Relaxed surfaces of CaGeB2O6 (R-3)

Miller indices refer to the conventional cell with roughly a = 4.8 Å, c = 15.5 Å. A slab's termination, or an adsorbate's site, needn't be the most stable one. Unless it was free, the lattice is the bulk crystal's, which may come from another functional.

A (10-14) slab with NH2 added as an adsorbate (B12Ca6Ge6H2NO36, net moment 1 μB), relaxed in HSE06+D4 with the first 36 atoms held:
63
Lattice="4.7081 7.5302 0 -4.7081 7.5302 0 0 0 22.7068" pbc="T T F"
O -0.322 7.1 6.535
O 4.386 7.1 6.535
O 1.009 3.452 6.667
O 1.009 10.982 6.667
B 0.08 0.696 7.09
B 0.08 8.226 7.09
O -1.275 4.032 7.208
Ca -2.368 6.235 7.155
Ca 2.34 6.235 7.155
O -3.219 8.479 7.171
O 1.489 8.479 7.171
O -1.275 11.563 7.208
B 0.095 4.122 7.437
B 0.095 11.652 7.437
Ge -2.335 10.059 7.491
Ge 2.373 10.059 7.491
O -0.752 1.587 7.818
O -0.752 9.117 7.818
O 0.579 5.011 8.372
O 0.579 12.541 8.372
O -2.828 10.256 9.228
O 1.88 10.256 9.228
O -1.527 6.331 9.399
O 3.181 6.331 9.399
B -2.335 3.735 10.049
O -3.733 7.019 10.021
O 0.975 7.019 10.021
B -2.335 11.265 10.049
Ca 0 1.643 10.103
Ge 0 5.408 10.103
Ca 0 9.173 10.103
Ge 0 12.938 10.103
O -0.975 3.797 10.186
B -2.373 7.081 10.158
B 2.335 7.081 10.158
O -0.975 11.327 10.186
O 1.526 4.484 10.801
O 1.527 12.018 10.794
O -1.865 8.084 10.967
O 2.83 8.056 11.013
O -0.595 5.791 11.83
O -0.528 13.311 11.845
O 0.766 9.26 12.303
O 0.807 1.711 12.363
B -0.083 6.672 12.745
Ge -2.345 8.301 12.688
B -0.054 14.232 12.749
Ge 2.339 8.344 12.793
O -1.412 2.392 12.931
O 1.282 6.733 12.945
Ca -2.359 4.574 12.992
Ca 2.383 4.586 12.999
O -3.39 6.798 12.982
O -1.454 9.87 13.015
B -0.022 2.606 13.085
B -0.05 10.113 13.07
O -0.962 7.386 13.524
O 3.751 7.372 13.51
O 0.413 3.684 13.706
O 0.375 11.189 13.703
N 1.665 8.396 14.704
H 0.664 8.316 14.88
H 2.234 8.016 15.454
